Relaxed surfaces of ZnAl (R-3m)

Miller indices refer to the conventional cell with roughly a = 2.9 Å, c = 25.8 Å. A slab's termination, or an adsorbate's site, needn't be the most stable one. Unless it was free, the lattice is the bulk crystal's, which may come from another functional.

A (0001) slab (2 Al and 2 Zn atoms), relaxed in RPBE:
4
Lattice="2.8699 0 0 -1.4349 2.4854 0 0 0 20.8595" pbc="T T F"
Zn 0 0 6.925
Al 0 1.657 9.274
Al 1.435 0.828 11.585
Zn 0 0 13.935

A (0001) slab with H added as an adsorbate (6 Al, 1 H and 6 Zn atoms), relaxed in RPBE with the first 6 atoms held:
13
Lattice="0 4.9707 0 -4.3048 2.4854 0 0 0 20.8595" pbc="T T F"
Zn 0 0 5.675
Zn -1.435 2.485 5.675
Zn -2.87 4.971 5.675
Al -2.87 1.657 8.024
Al 0 1.657 8.024
Al -1.435 4.142 8.024
Al -2.863 3.318 10.407
Al -0.007 3.318 10.407
Al -1.435 5.791 10.407
Zn -1.435 2.401 12.764
Zn -4.232 2.527 12.764
Zn -2.943 5.013 12.764
H -1.435 4.142 13.495

A (0001) slab with H added as an adsorbate (6 Al, 1 H and 6 Zn atoms), relaxed in RPBE with the first 6 atoms held:
13
Lattice="0 4.9707 0 -4.3048 2.4854 0 0 0 20.8595" pbc="T T F"
Zn 0 0 5.675
Zn -1.435 2.485 5.675
Zn -2.87 4.971 5.675
Al -2.87 1.657 8.024
Al 0 1.657 8.024
Al -1.435 4.142 8.024
Al -1.435 0.828 10.373
Al -2.87 3.314 10.417
Al 0 3.314 10.417
Zn -4.209 2.43 12.761
Zn -1.435 2.595 12.761
Zn -2.965 4.916 12.761
H -1.435 0.828 13.421

A (0001) slab with H added as an adsorbate (6 Al, 1 H and 6 Zn atoms), relaxed in RPBE with the first 6 atoms held:
13
Lattice="0 4.9707 0 -4.3048 2.4854 0 0 0 20.8595" pbc="T T F"
Zn 0 0 5.675
Zn -1.435 2.485 5.675
Zn -2.87 4.971 5.675
Al -2.87 1.657 8.024
Al 0 1.657 8.024
Al -1.435 4.142 8.024
Al -1.431 0.826 10.483
Al -2.874 3.311 10.483
Al 0 3.319 10.483
Zn -1.435 2.485 12.749
Zn -2.87 4.971 12.749
Zn 0 0 12.945
H 0 0 14.52
